Relaxed structures from a DFT study of these cases:
- tetrakis(dimethylamido)hafnium adsorbed on a full inhibitor layer of methanesulfonic acid (bound by MeSO3H + OH* → CH3SO3* + H2O; 4.2 per nm²) on amorphous HfO2 with 6.7 OH per nm²
- the reaction O-H* + Hf(NMe2)4 → O-Hf(NMe2)3* + HNMe2 (Hf(NMe2)4 = tetrakis(dimethylamido)hafnium) at a full inhibitor layer of methanesulfonic acid (bound by MeSO3H + OH* → CH3SO3* + H2O; 4.2 per nm²) on amorphous HfO2 with 6.7 OH per nm²
- the reaction Hf(NMe2)4 → HfC8H24N4(H)* (in which the surface's O-H bond parts, with what it took from the surface in brackets; Hf(NMe2)4 = tetrakis(dimethylamido)hafnium) at a full inhibitor layer of methanesulfonic acid (bound by MeSO3H + OH* → CH3SO3* + H2O; 4.2 per nm²) on amorphous HfO2 with 6.7 OH per nm²
- the reaction [CH3O3S]* + Hf(NMe2)4 → NMe2* + [CH3O3S]Hf(NMe2)3* (Hf(NMe2)4 = tetrakis(dimethylamido)hafnium) at a full inhibitor layer of methanesulfonic acid (bound by MeSO3H + OH* → CH3SO3* + H2O; 4.2 per nm²) on amorphous HfO2 with 6.7 OH per nm²
- tetrakis(dimethylamido)hafnium adsorbed on a full inhibitor layer of methanesulfonic acid (bound by MeSO3H + OH* → CH3SO3* + H2O; 4.2 per nm²), less one molecule per cell, on amorphous HfO2 with 6.7 OH per nm²
- the reaction O-H* + Hf(NMe2)4 → O-Hf(NMe2)3* + HNMe2 (Hf(NMe2)4 = tetrakis(dimethylamido)hafnium) at a full inhibitor layer of methanesulfonic acid (bound by MeSO3H + OH* → CH3SO3* + H2O; 4.2 per nm²), less one molecule per cell, on amorphous HfO2 with 6.7 OH per nm²
- the reaction [CH3O3S]* + Hf(NMe2)4 → NMe2* + [CH3O3S]Hf(NMe2)3* (Hf(NMe2)4 = tetrakis(dimethylamido)hafnium) at a full inhibitor layer of methanesulfonic acid (bound by MeSO3H + OH* → CH3SO3* + H2O; 4.2 per nm²), less one molecule per cell, on amorphous HfO2 with 6.7 OH per nm²
- the reaction Hf(NMe2)4 → HfC8H24N4(H)* (in which the surface's O-H bond parts, with what it took from the surface in brackets; Hf(NMe2)4 = tetrakis(dimethylamido)hafnium) at a full inhibitor layer of methanesulfonic acid (bound by MeSO3H + OH* → CH3SO3* + H2O; 4.2 per nm²), less one molecule per cell, on amorphous HfO2 with 6.7 OH per nm²

They can include metastable forms and reference structures, such as a clean host or a free molecule. Learned potentials proposed many of the starting structures, and made any amorphous part.

A slab (C12H46Hf29N4O71S4), relaxed in r2SCAN+rVV10 with the first 49 atoms held:
166
Lattice="11.0452 0 0 -0.3012 10.8186 0 0 0 32.5" pbc="T T F"
H 3.936 6.808 6
O 4.147 7.473 6.655
H 0.503 1.544 7.021
H 2.618 3.776 7.005
O 1.034 0.885 7.479
O 1.971 3.436 7.627
H 6.892 8.544 7.691
O 1.544 9.102 7.869
O 9.528 8.735 8.066
Hf 3.057 7.979 8.209
H 4.377 10.627 8.22
O 2.018 6.307 8.3
O 4.565 9.685 8.312
O 6.901 8.257 8.61
Hf -0.088 9.996 8.559
O 10.165 4.413 8.75
Hf 2.333 1.742 8.914
O 4.261 1.958 8.916
Hf 1.026 4.792 8.981
H 6.879 6.044 8.958
O 9.872 0.572 9.287
O 6.962 5.309 9.578
O 7.571 2.533 9.751
Hf 8.725 8.243 9.782
O 1.72 0.124 9.932
Hf 5.617 9.168 10.042
O 1.548 3.061 10.13
Hf 8.717 4.309 10.109
O 3.958 7.954 10.117
Hf 5.618 2.347 10.356
O 9.403 6.454 10.389
O 10.53 9.066 10.431
O 5.564 0.263 10.567
Hf 8.797 1.012 10.78
O 7.66 9.826 10.836
O 0.983 5.385 10.872
O 5.046 4.194 10.951
O 6.887 7.56 10.973
O 9.74 2.813 11.216
Hf 6.206 5.764 11.69
O 1.466 8.172 11.661
Hf 0.733 10.249 11.7
Hf -0.152 6.857 11.828
Hf 0.517 3.438 11.92
O 7.726 4.499 11.956
O 4.279 2.079 12.061
O 6.846 1.814 12.203
Hf 3.387 7.977 12.179
O 5.192 9.052 12.168
O 10.015 0.173 12.211
O 1.037 1.492 12.351
O 4.159 6.117 12.361
O 10.336 5.033 12.638
O 2.829 10.185 12.56
Hf 5.19 0.31 12.665
Hf 4.025 3.943 12.791
O 9.361 8.103 12.767
Hf 7.353 8.725 12.78
O 2.089 3.998 13.269
Hf 7.511 3.196 13.537
O 6.722 6.908 13.459
O 5.793 4.341 13.57
O 6.669 10.483 13.607
O 0.433 9.899 13.679
O 0.368 6.899 13.94
Hf 10.797 1.049 13.952
O 8.87 1.744 14.084
O -0.032 3.11 14.208
O 2.892 8.1 14.198
O 4.369 0.298 14.604
O 8.292 4.855 14.559
Hf 2.259 10.05 14.629
Hf 10.317 5.12 14.655
Hf 10.103 8.593 14.715
O 3.89 3.108 14.939
O 7.909 8.712 14.901
H 5.816 4.9 14.986
O 1.67 1.119 15.075
O 6.604 2.051 15.053
Hf 7.959 0.317 15.23
Hf 1.837 3.182 15.243
Hf 7.527 6.621 15.29
O 9.61 10.535 15.313
Hf 1.801 6.976 15.548
O 9.528 6.82 15.643
O 1.04 5.054 15.688
O 0.823 8.734 15.822
O 6.024 5.317 15.896
Hf 4.934 1.672 15.975
O 3.531 6.155 16.042
O 3.167 9.496 16.627
O 6.428 0.117 16.656
O 9.591 4.13 16.654
O 8.87 1.8 16.872
O 0.215 2.402 16.937
H 5.856 10.086 17.018
S 9.874 2.816 17.232
O 2.827 3.527 17.166
Hf 4.431 4.939 17.184
O 7.096 7.379 17.316
H 1.131 0.2 17.404
H 6.458 3.245 17.41
O 5.506 3.084 17.455
O 3.803 0.827 17.637
O 1.49 6.996 17.796
H 2.182 3.606 17.888
S 3.003 10.264 17.884
C 1.29 10.455 18.215
H 0.858 9.458 18.279
H 9.654 10.669 18.515
O 5.924 5.647 18.554
S 6.966 6.708 18.642
H 8.612 9.259 18.606
H 8.215 0.076 18.695
O 3.355 5.797 18.837
S 1.893 6.115 18.905
C 9.716 2.981 18.972
O 3.628 9.62 19.009
C 8.756 10.274 19.008
O 1.106 4.917 19.059
H 1.516 0.183 19.155
H 8.673 3.206 19.186
O 8.199 6.225 19.185
H 10.364 3.789 19.297
H 5.365 8.318 19.265
H 9.998 2.031 19.424
H 5.509 1.094 19.615
C 6.268 7.908 19.716
H 6.307 3.417 19.891
H 7.007 8.686 19.908
H 2.329 8 20.217
C 1.74 7.094 20.354
H 0.683 7.319 20.477
N 8.873 10.272 20.453
H 6.024 7.381 20.638
H 9.554 8.271 20.61
H -0.2 9.488 20.552
C 5.772 0.943 20.669
H 5.699 10.694 20.792
C 6.611 3.176 20.917
C 9.831 9.289 20.928
N 6.903 1.767 21.059
H 7.483 3.786 21.16
H 2.108 6.504 21.191
H 4.875 1.151 21.272
H 0.539 1.268 21.425
H 0.52 3.037 21.504
H 5.783 3.489 21.575
Hf 8.458 0.747 21.861
H 9.88 9.294 22.024
C 0.264 2.119 22.054
N 9.904 2.063 22.385
H 6.904 8.851 22.353
H 9.666 4.134 22.769
H 0.895 2.087 22.954
C 9.493 3.156 23.243
C 6.928 9.185 23.393
H 8.419 3.095 23.465
N 7.588 10.466 23.502
H 5.889 9.217 23.759
H 7.451 8.408 23.973
H 10.027 3.151 24.205
C 7.99 0.074 24.879
H 8.492 1.042 24.952
H 7.001 0.173 25.353
H 8.266 10.178 25.486

A slab (C12H46Hf29N4O71S4), relaxed in r2SCAN+rVV10 with the first 49 atoms held:
166
Lattice="11.0452 0 0 -0.3012 10.8186 0 0 0 32.5" pbc="T T F"
H 3.936 6.808 6
O 4.147 7.473 6.655
H 0.503 1.544 7.021
H 2.618 3.776 7.005
O 1.034 0.885 7.479
O 1.971 3.436 7.627
H 6.892 8.544 7.691
O 1.544 9.102 7.869
O 9.528 8.735 8.066
Hf 3.057 7.979 8.209
H 4.377 10.627 8.22
O 2.018 6.307 8.3
O 4.565 9.685 8.312
O 6.901 8.257 8.61
Hf -0.088 9.996 8.559
O 10.165 4.413 8.75
Hf 2.333 1.742 8.914
O 4.261 1.958 8.916
Hf 1.026 4.792 8.981
H 6.879 6.044 8.958
O 9.872 0.572 9.287
O 6.962 5.309 9.578
O 7.571 2.533 9.751
Hf 8.725 8.243 9.782
O 1.72 0.124 9.932
Hf 5.617 9.168 10.042
O 1.548 3.061 10.13
Hf 8.717 4.309 10.109
O 3.958 7.954 10.117
Hf 5.618 2.347 10.356
O 9.403 6.454 10.389
O 10.53 9.066 10.431
O 5.564 0.263 10.567
Hf 8.797 1.012 10.78
O 7.66 9.826 10.836
O 0.983 5.385 10.872
O 5.046 4.194 10.951
O 6.887 7.56 10.973
O 9.74 2.813 11.216
Hf 6.206 5.764 11.69
O 1.466 8.172 11.661
Hf 0.733 10.249 11.7
Hf -0.152 6.857 11.828
Hf 0.517 3.438 11.92
O 7.726 4.499 11.956
O 4.279 2.079 12.061
O 6.846 1.814 12.203
Hf 3.387 7.977 12.179
O 5.192 9.052 12.168
O 10.015 0.175 12.211
O 1.037 1.494 12.353
O 4.159 6.116 12.362
O 10.337 5.032 12.639
O 2.827 10.185 12.559
Hf 5.191 0.31 12.664
Hf 4.024 3.945 12.789
O 9.361 8.104 12.768
Hf 7.353 8.722 12.78
O 2.087 3.999 13.269
Hf 7.511 3.197 13.537
O 6.723 6.906 13.458
O 5.791 4.339 13.571
O 6.671 10.482 13.606
O 0.432 9.9 13.679
O 0.368 6.898 13.94
Hf 10.796 1.05 13.954
O 8.87 1.745 14.086
O -0.032 3.11 14.214
O 2.891 8.1 14.196
O 4.368 0.297 14.601
O 8.294 4.852 14.562
Hf 2.258 10.05 14.628
Hf 10.318 5.12 14.657
Hf 10.103 8.593 14.716
O 3.886 3.105 14.935
O 7.908 8.709 14.903
O 6.601 2.047 15.048
H 5.814 4.9 14.979
O 1.669 1.119 15.08
Hf 7.959 0.317 15.228
Hf 1.838 3.183 15.243
Hf 7.527 6.62 15.293
O 9.609 10.536 15.314
Hf 1.802 6.977 15.549
O 9.53 6.82 15.644
O 1.041 5.054 15.692
O 0.823 8.736 15.822
O 6.022 5.317 15.891
Hf 4.932 1.671 15.968
O 3.531 6.155 16.039
O 3.171 9.495 16.62
O 6.43 0.117 16.654
O 9.597 4.133 16.664
O 8.86 1.808 16.879
O 0.207 2.394 16.96
H 5.867 10.085 17.023
S 9.868 2.818 17.245
O 2.827 3.526 17.168
Hf 4.432 4.94 17.182
O 7.095 7.363 17.319
H 1.146 0.195 17.439
O 5.513 3.09 17.437
H 6.461 3.269 17.371
O 3.817 0.822 17.639
O 1.504 7.008 17.796
H 2.18 3.612 17.886
S 3.024 10.256 17.883
C 1.315 10.44 18.239
H 0.884 9.441 18.292
H 8.588 9.337 18.469
O 5.933 5.62 18.553
S 6.984 6.673 18.639
H 9.681 10.71 18.599
H 8.24 0.156 18.7
O 3.365 5.799 18.834
S 1.904 6.127 18.907
C 9.694 2.994 18.985
O 3.669 9.607 18.994
C 8.742 10.297 18.994
O 1.11 4.935 19.064
O 8.223 6.166 19.145
H 1.549 0.154 19.187
H 6.087 1.501 19.169
H 8.666 3.296 19.18
H 10.387 3.762 19.318
H 5.424 8.298 19.314
H 9.897 2.026 19.445
C 6.322 7.858 19.746
H 7.082 8.613 19.96
H 6.049 0.019 20.129
C 5.931 1.114 20.182
H 2.378 8.003 20.219
H 6.796 3.647 20.332
H 4.878 1.293 20.45
C 1.767 7.111 20.355
H 9.591 8.173 20.398
N 8.775 10.132 20.431
H 0.715 7.362 20.475
H -0.258 9.484 20.514
H 6.077 7.317 20.66
C 9.781 9.169 20.831
N 6.851 1.695 21.148
H 2.117 6.513 21.194
C 6.692 3.121 21.293
H 5.695 3.378 21.683
Hf 7.944 0.194 21.907
H 10.634 1.467 21.868
H 9.813 9.061 21.922
H 7.441 3.516 21.982
H 4.514 8.828 22.336
H 4.566 10.595 22.452
N 6.406 9.659 22.814
H 6.592 7.543 22.93
C 4.963 9.675 22.884
C 10.525 1.428 22.956
N 9.25 0.844 23.323
H 10.63 2.455 23.339
H 8.051 8.456 23.343
H 0.325 0.844 23.354
C 6.958 8.464 23.414
H 4.609 9.609 23.924
H 6.701 8.388 24.482
C 9.097 0.743 24.759
H 8.141 0.279 25.008
H 9.898 0.137 25.212
H 9.129 1.732 25.242

A slab (C4H22Hf28O71S4), relaxed in r2SCAN+rVV10 with the first 49 atoms held:
129
Lattice="11.0452 0 0 -0.3012 10.8186 0 0 0 30" pbc="T T F"
H 3.936 6.808 6
O 4.147 7.473 6.655
H 0.503 1.544 7.021
H 2.618 3.776 7.005
O 1.034 0.885 7.479
O 1.971 3.436 7.627
H 6.892 8.544 7.691
O 1.544 9.102 7.87
O 9.528 8.735 8.066
Hf 3.057 7.979 8.209
H 4.377 10.627 8.22
O 2.018 6.307 8.3
O 4.565 9.685 8.312
O 6.901 8.257 8.61
Hf -0.088 9.996 8.559
O 10.165 4.413 8.75
Hf 2.333 1.742 8.914
O 4.261 1.958 8.916
Hf 1.026 4.792 8.981
H 6.879 6.044 8.958
O 9.872 0.572 9.287
O 6.962 5.309 9.578
O 7.571 2.533 9.751
Hf 8.725 8.243 9.782
O 1.72 0.124 9.932
Hf 5.617 9.168 10.042
O 1.548 3.061 10.13
Hf 8.717 4.309 10.109
O 3.958 7.954 10.117
Hf 5.618 2.347 10.356
O 9.403 6.454 10.389
O 10.53 9.066 10.431
O 5.564 0.263 10.567
Hf 8.797 1.012 10.78
O 7.66 9.826 10.836
O 0.983 5.385 10.872
O 5.046 4.194 10.951
O 6.887 7.56 10.973
O 9.74 2.813 11.216
Hf 6.206 5.764 11.69
O 1.466 8.172 11.661
Hf 0.733 10.249 11.7
Hf -0.152 6.857 11.828
Hf 0.517 3.438 11.92
O 7.726 4.499 11.956
O 4.279 2.079 12.061
O 6.846 1.814 12.203
Hf 3.387 7.977 12.179
O 5.192 9.052 12.168
O 10.01 0.175 12.213
O 1.036 1.492 12.351
O 4.158 6.117 12.364
O 10.336 5.03 12.638
O 2.83 10.186 12.561
Hf 5.185 0.31 12.667
Hf 4.026 3.943 12.793
O 9.362 8.101 12.762
Hf 7.351 8.73 12.777
O 2.089 4.002 13.271
Hf 7.505 3.195 13.54
O 6.716 6.912 13.452
O 5.79 4.34 13.58
O 6.666 10.487 13.609
O 0.435 9.899 13.677
O 0.369 6.894 13.936
Hf 10.795 1.048 13.953
O 8.87 1.749 14.103
O -0.028 3.108 14.209
O 2.895 8.103 14.199
O 4.368 0.308 14.608
O 8.29 4.855 14.552
Hf 2.26 10.054 14.632
Hf 10.314 5.111 14.653
Hf 10.104 8.591 14.707
O 3.885 3.092 14.931
O 7.911 8.711 14.888
H 5.815 4.897 15.022
O 1.663 1.119 15.08
O 6.612 2.061 15.077
Hf 7.957 0.314 15.236
Hf 1.842 3.183 15.243
Hf 7.526 6.621 15.276
O 9.61 10.529 15.305
Hf 1.797 6.975 15.539
O 9.527 6.816 15.638
O 1.032 5.05 15.693
O 0.823 8.733 15.815
O 6.028 5.327 15.922
Hf 4.936 1.679 15.987
O 3.528 6.153 16.045
O 6.412 0.098 16.647
O 9.551 4.068 16.634
O 3.16 9.508 16.631
O 8.888 1.723 16.929
H 5.809 10.052 16.945
O 0.216 2.392 16.971
S 9.866 2.778 17.249
O 2.829 3.549 17.168
Hf 4.428 4.972 17.218
O 7.09 7.428 17.264
H 1.115 0.2 17.428
H 6.445 3.28 17.404
O 5.495 3.116 17.464
O 3.787 0.839 17.643
O 1.471 7.006 17.774
H 2.175 3.621 17.882
S 2.996 10.273 17.891
C 1.281 10.446 18.23
H 0.858 9.444 18.276
O 5.878 5.785 18.585
S 6.984 6.783 18.603
O 3.312 5.812 18.857
S 1.851 6.136 18.899
C 9.69 2.995 18.986
O 3.632 9.629 19.01
O 1.057 4.944 19.055
O 8.21 6.239 19.101
H 1.506 0.157 19.179
H 8.657 3.284 19.173
H 10.369 3.781 19.3
H 5.471 8.449 19.295
H 9.916 2.044 19.464
C 6.424 8.069 19.659
H 7.181 8.851 19.656
H 2.299 8.026 20.197
C 1.673 7.144 20.327
H 0.62 7.408 20.403
H 6.316 7.645 20.655
H 1.985 6.558 21.188

A slab (C4H22Hf28O71S4), relaxed in r2SCAN+rVV10 with the first 49 atoms held:
129
Lattice="11.0452 0 0 -0.3012 10.8186 0 0 0 30" pbc="T T F"
H 3.936 6.808 6
O 4.147 7.473 6.655
H 0.503 1.544 7.021
H 2.618 3.776 7.005
O 1.034 0.885 7.479
O 1.971 3.436 7.627
H 6.892 8.544 7.691
O 1.544 9.102 7.87
O 9.528 8.735 8.066
Hf 3.057 7.979 8.209
H 4.377 10.627 8.22
O 2.018 6.307 8.3
O 4.565 9.685 8.312
O 6.901 8.257 8.61
Hf -0.088 9.996 8.559
O 10.165 4.413 8.75
Hf 2.333 1.742 8.914
O 4.261 1.958 8.916
Hf 1.026 4.792 8.981
H 6.879 6.044 8.958
O 9.872 0.572 9.287
O 6.962 5.309 9.578
O 7.571 2.533 9.751
Hf 8.725 8.243 9.782
O 1.72 0.124 9.932
Hf 5.617 9.168 10.042
O 1.548 3.061 10.13
Hf 8.717 4.309 10.109
O 3.958 7.954 10.117
Hf 5.618 2.347 10.356
O 9.403 6.454 10.389
O 10.53 9.066 10.431
O 5.564 0.263 10.567
Hf 8.797 1.012 10.78
O 7.66 9.826 10.836
O 0.983 5.385 10.872
O 5.046 4.194 10.951
O 6.887 7.56 10.973
O 9.74 2.813 11.216
Hf 6.206 5.764 11.69
O 1.466 8.172 11.661
Hf 0.733 10.249 11.7
Hf -0.152 6.857 11.828
Hf 0.517 3.438 11.92
O 7.726 4.499 11.956
O 4.279 2.079 12.061
O 6.846 1.814 12.203
Hf 3.387 7.977 12.179
O 5.192 9.052 12.168
O 9.994 0.169 12.216
O 1.012 1.49 12.324
O 4.149 6.109 12.361
O 2.801 10.181 12.544
Hf 5.202 0.306 12.648
O 10.341 5.047 12.637
Hf 4.025 3.951 12.772
O 9.365 8.101 12.789
Hf 7.35 8.72 12.792
O 2.106 3.974 13.287
Hf 7.501 3.175 13.546
O 6.689 6.904 13.469
O 5.78 4.305 13.562
O 6.678 10.478 13.604
O 0.426 9.89 13.682
Hf 10.778 1.05 13.941
O 0.369 6.917 13.954
O 8.851 1.733 14.127
O -0.057 3.117 14.17
O 2.949 8.141 14.241
O 4.367 0.289 14.52
O 8.266 4.86 14.525
Hf 10.288 5.107 14.652
Hf 10.105 8.579 14.724
Hf 2.234 10.093 14.653
O 7.908 8.695 14.907
O 1.629 1.155 14.993
H 5.82 4.788 15.006
O 6.572 2.022 15.057
O 3.905 3.149 15.121
Hf 7.96 0.278 15.259
Hf 1.807 3.177 15.259
Hf 7.486 6.574 15.3
O 9.615 10.51 15.308
Hf 1.817 6.951 15.524
O 9.499 6.807 15.647
O 0.982 5.044 15.686
O 0.948 8.781 15.843
O 6.021 5.166 15.924
Hf 4.94 1.561 15.968
O 3.501 6.038 15.986
O 6.384 0.018 16.644
O 9.476 4 16.571
O 3.437 0.023 16.801
O 8.782 1.658 16.91
O 0.105 2.302 16.912
H 5.792 9.977 16.965
Hf 4.353 4.748 17.108
S 9.767 2.716 17.207
O 2.599 3.47 17.211
O 6.975 7.302 17.276
O 5.15 2.775 17.663
O 1.467 6.957 17.716
H 1.914 3.68 17.866
H 0.813 9.659 17.892
H 1.108 0.614 18.152
S 2.95 10.504 18.284
H 4.737 2.34 18.429
O 5.795 5.559 18.511
O 3.476 9.181 18.539
C 1.205 10.478 18.497
S 6.85 6.598 18.592
O 3.264 5.664 18.759
S 1.828 6.067 18.834
C 9.585 2.957 18.936
O 0.962 4.926 19.003
O 3.811 0.758 19.081
H 8.548 3.243 19.101
O 8.092 6.105 19.104
H 10.258 3.751 19.244
H 5.267 8.204 19.267
H 9.811 2.014 19.43
H 1.017 10.33 19.56
C 6.208 7.829 19.669
H 6.948 8.624 19.739
H 2.382 7.923 20.127
C 1.719 7.072 20.269
H 0.68 7.385 20.358
H 6.059 7.359 20.639
H 2.012 6.465 21.122

A slab (C4H22Hf28O71S4), relaxed in r2SCAN+rVV10 with the first 49 atoms held:
129
Lattice="11.0452 0 0 -0.3012 10.8186 0 0 0 30" pbc="T T F"
H 3.936 6.808 6
O 4.147 7.473 6.655
H 0.503 1.544 7.021
H 2.618 3.776 7.005
O 1.034 0.885 7.479
O 1.971 3.436 7.627
H 6.892 8.544 7.691
O 1.544 9.102 7.87
O 9.528 8.735 8.066
Hf 3.057 7.979 8.209
H 4.377 10.627 8.22
O 2.018 6.307 8.3
O 4.565 9.685 8.312
O 6.901 8.257 8.61
Hf -0.088 9.996 8.559
O 10.165 4.413 8.75
Hf 2.333 1.742 8.914
O 4.261 1.958 8.916
Hf 1.026 4.792 8.981
H 6.879 6.044 8.958
O 9.872 0.572 9.287
O 6.962 5.309 9.578
O 7.571 2.533 9.751
Hf 8.725 8.243 9.782
O 1.72 0.124 9.932
Hf 5.617 9.168 10.042
O 1.548 3.061 10.13
Hf 8.717 4.309 10.109
O 3.958 7.954 10.117
Hf 5.618 2.347 10.356
O 9.403 6.454 10.389
O 10.53 9.066 10.431
O 5.564 0.263 10.567
Hf 8.797 1.012 10.78
O 7.66 9.826 10.836
O 0.983 5.385 10.872
O 5.046 4.194 10.951
O 6.887 7.56 10.973
O 9.74 2.813 11.216
Hf 6.206 5.764 11.69
O 1.466 8.172 11.661
Hf 0.733 10.249 11.7
Hf -0.152 6.857 11.828
Hf 0.517 3.438 11.92
O 7.726 4.499 11.956
O 4.279 2.079 12.061
O 6.846 1.814 12.203
Hf 3.387 7.977 12.179
O 5.192 9.052 12.168
O 10.011 0.175 12.214
O 1.036 1.492 12.351
O 4.158 6.117 12.363
O 10.336 5.031 12.639
O 2.831 10.186 12.562
Hf 5.186 0.311 12.668
Hf 4.026 3.943 12.794
O 9.362 8.101 12.762
Hf 7.351 8.73 12.777
O 2.088 4.003 13.27
Hf 7.505 3.196 13.54
O 6.715 6.912 13.452
O 5.791 4.341 13.581
O 6.666 10.488 13.61
O 0.435 9.899 13.678
O 0.369 6.894 13.938
Hf 10.794 1.048 13.953
O 8.87 1.75 14.103
O -0.028 3.107 14.209
O 2.895 8.103 14.2
O 4.368 0.31 14.609
O 8.289 4.857 14.551
Hf 2.26 10.055 14.633
Hf 10.313 5.111 14.654
Hf 10.103 8.59 14.706
O 3.885 3.092 14.927
O 7.912 8.709 14.887
H 5.816 4.898 15.029
O 1.663 1.12 15.079
O 6.611 2.062 15.077
Hf 7.957 0.316 15.237
Hf 1.842 3.184 15.239
Hf 7.527 6.623 15.275
O 9.609 10.529 15.304
Hf 1.795 6.976 15.538
O 9.528 6.815 15.639
O 1.031 5.049 15.694
O 0.823 8.733 15.816
O 6.03 5.328 15.928
Hf 4.934 1.681 15.987
O 3.526 6.151 16.045
O 6.411 0.099 16.646
O 9.546 4.059 16.63
O 3.162 9.505 16.628
O 8.886 1.714 16.928
H 5.811 10.053 16.946
O 0.213 2.386 16.976
S 9.862 2.771 17.249
O 2.831 3.543 17.166
Hf 4.424 4.974 17.221
O 7.088 7.436 17.263
H 1.121 0.191 17.429
H 6.445 3.286 17.392
O 5.496 3.12 17.465
O 3.79 0.835 17.643
O 1.469 7.006 17.773
H 2.178 3.605 17.88
S 3.003 10.268 17.89
C 1.287 10.439 18.232
H 0.864 9.438 18.281
O 5.858 5.809 18.589
S 6.984 6.784 18.599
O 3.297 5.796 18.86
S 1.839 6.129 18.897
C 9.679 2.99 18.985
O 1.036 4.943 19.047
O 3.642 9.622 19.006
O 8.205 6.213 19.079
H 1.513 0.155 19.179
H 8.645 3.277 19.168
H 10.355 3.778 19.301
H 5.512 8.476 19.318
H 9.905 2.04 19.465
C 6.462 8.075 19.669
H 7.235 8.842 19.661
H 2.297 8.012 20.202
C 1.664 7.135 20.327
H 0.613 7.407 20.401
H 6.358 7.648 20.664
H 1.968 6.544 21.188

A slab (C12H46Hf29N4O71S4), relaxed in r2SCAN+rVV10 with the first 49 atoms held:
166
Lattice="11.0452 0 0 -0.3012 10.8186 0 0 0 32.5" pbc="T T F"
H 3.936 6.808 6
O 4.147 7.473 6.655
H 0.503 1.544 7.021
H 2.618 3.776 7.005
O 1.034 0.885 7.479
O 1.971 3.436 7.627
H 6.892 8.544 7.691
O 1.544 9.102 7.869
O 9.528 8.735 8.066
Hf 3.057 7.979 8.209
H 4.377 10.627 8.22
O 2.018 6.307 8.3
O 4.565 9.685 8.312
O 6.901 8.257 8.61
Hf -0.088 9.996 8.559
O 10.165 4.413 8.75
Hf 2.333 1.742 8.914
O 4.261 1.958 8.916
Hf 1.026 4.792 8.981
H 6.879 6.044 8.958
O 9.872 0.572 9.287
O 6.962 5.309 9.578
O 7.571 2.533 9.751
Hf 8.725 8.243 9.782
O 1.72 0.124 9.932
Hf 5.617 9.168 10.042
O 1.548 3.061 10.13
Hf 8.717 4.309 10.109
O 3.958 7.954 10.117
Hf 5.618 2.347 10.356
O 9.403 6.454 10.389
O 10.53 9.066 10.431
O 5.564 0.263 10.567
Hf 8.797 1.012 10.78
O 7.66 9.826 10.836
O 0.983 5.385 10.872
O 5.046 4.194 10.951
O 6.887 7.56 10.973
O 9.74 2.813 11.216
Hf 6.206 5.764 11.69
O 1.466 8.172 11.661
Hf 0.733 10.249 11.7
Hf -0.152 6.857 11.828
Hf 0.517 3.438 11.92
O 7.726 4.499 11.956
O 4.279 2.079 12.061
O 6.846 1.814 12.203
Hf 3.387 7.977 12.179
O 5.192 9.052 12.168
O 9.985 0.17 12.222
O 1.01 1.482 12.315
O 4.143 6.107 12.341
O 2.811 10.18 12.55
O 10.334 5.045 12.607
Hf 5.183 0.307 12.67
Hf 4.014 3.965 12.723
O 9.36 8.094 12.798
Hf 7.344 8.716 12.792
O 2.126 3.961 13.317
O 6.654 6.911 13.464
Hf 7.47 3.158 13.576
O 5.74 4.263 13.561
O 6.673 10.479 13.604
O 0.424 9.885 13.682
Hf 10.771 1.048 13.942
O 0.376 6.9 13.946
O -0.057 3.118 14.127
O 8.84 1.732 14.165
O 2.966 8.128 14.243
O 8.237 4.899 14.449
O 4.365 0.336 14.546
Hf 10.266 5.107 14.614
Hf 2.243 10.092 14.637
Hf 10.114 8.566 14.734
O 7.889 8.688 14.915
O 1.619 1.159 14.973
H 5.787 4.791 14.971
O 6.579 2.018 15.156
Hf 7.945 0.254 15.258
O 3.927 3.123 15.318
Hf 1.792 3.173 15.275
Hf 7.466 6.566 15.291
O 9.606 10.501 15.311
Hf 1.844 6.904 15.52
O 9.485 6.795 15.639
O 0.922 5.031 15.697
O 0.953 8.744 15.834
O 6.01 5.141 15.89
O 3.469 5.889 15.956
Hf 4.96 1.53 16.133
O 9.377 3.902 16.361
O 6.054 10.709 16.632
O 3.005 10.797 16.734
O 0.036 2.249 16.83
H 5.747 9.805 16.778
O 8.723 1.62 17.016
S 9.719 2.709 17.13
Hf 4.353 4.556 17.062
O 2.478 3.471 17.232
O 7.003 7.196 17.311
O 1.537 6.911 17.73
O 4.984 2.568 17.917
H 1.824 3.727 17.896
O 3.638 8.749 17.854
S 3.031 10.045 18.043
H 0.967 8.965 18.085
H 0.796 10.735 18.121
O 5.931 5.295 18.419
C 1.34 9.884 18.524
S 6.848 6.441 18.595
O 3.371 5.609 18.701
H 1.974 1.66 18.762
C 9.618 3.252 18.781
H 6.696 10.473 18.81
H 8.606 3.625 18.931
H 10.311 4.08 18.896
S 1.971 6.081 18.866
O 4.021 0.063 19.018
H 7.328 1.995 19.115
H 8.669 0.094 19.206
O 1.046 5.019 19.17
O 8.097 6.062 19.187
H 5.113 7.915 19.15
H 9.865 2.432 19.444
C 7.639 0.069 19.581
H 0.933 2.825 19.557
C 6.028 7.588 19.639
H 1.314 9.883 19.612
C 1.666 2.037 19.733
H 6.707 8.421 19.785
N 7.169 1.417 19.94
H 2.784 7.908 20.095
Hf 4.73 1.952 20.177
H 1.134 1.235 20.28
C 2.058 7.12 20.28
H 4.846 5.01 20.407
N 2.787 2.551 20.478
H 1.065 7.523 20.467
H 7.308 10.259 20.468
H 5.826 7.096 20.587
H 9.022 1.635 20.976
C 7.977 1.95 21.055
H 7.918 3.035 21.076
H 2.377 6.487 21.107
H 1.562 3.99 21.419
C 5.299 4.762 21.363
H 6.302 5.219 21.402
H 2.927 9.673 21.542
H 2.506 0.475 21.6
N 4.613 0.455 21.64
N 5.361 3.335 21.563
C 2.283 3.201 21.673
H 5.326 9.408 21.74
H 7.593 1.579 22
C 3.031 10.69 21.968
H 6.622 0.004 22.115
H 4.701 5.247 22.155
C 5.319 10.412 22.206
H 1.748 2.483 22.32
H 3.094 3.627 22.258
C 5.716 3.083 22.945
H 2.91 10.576 23.058
H 5.732 2.017 23.162
H 6.696 3.518 23.202
H 5.14 10.246 23.281
H 4.984 3.548 23.625
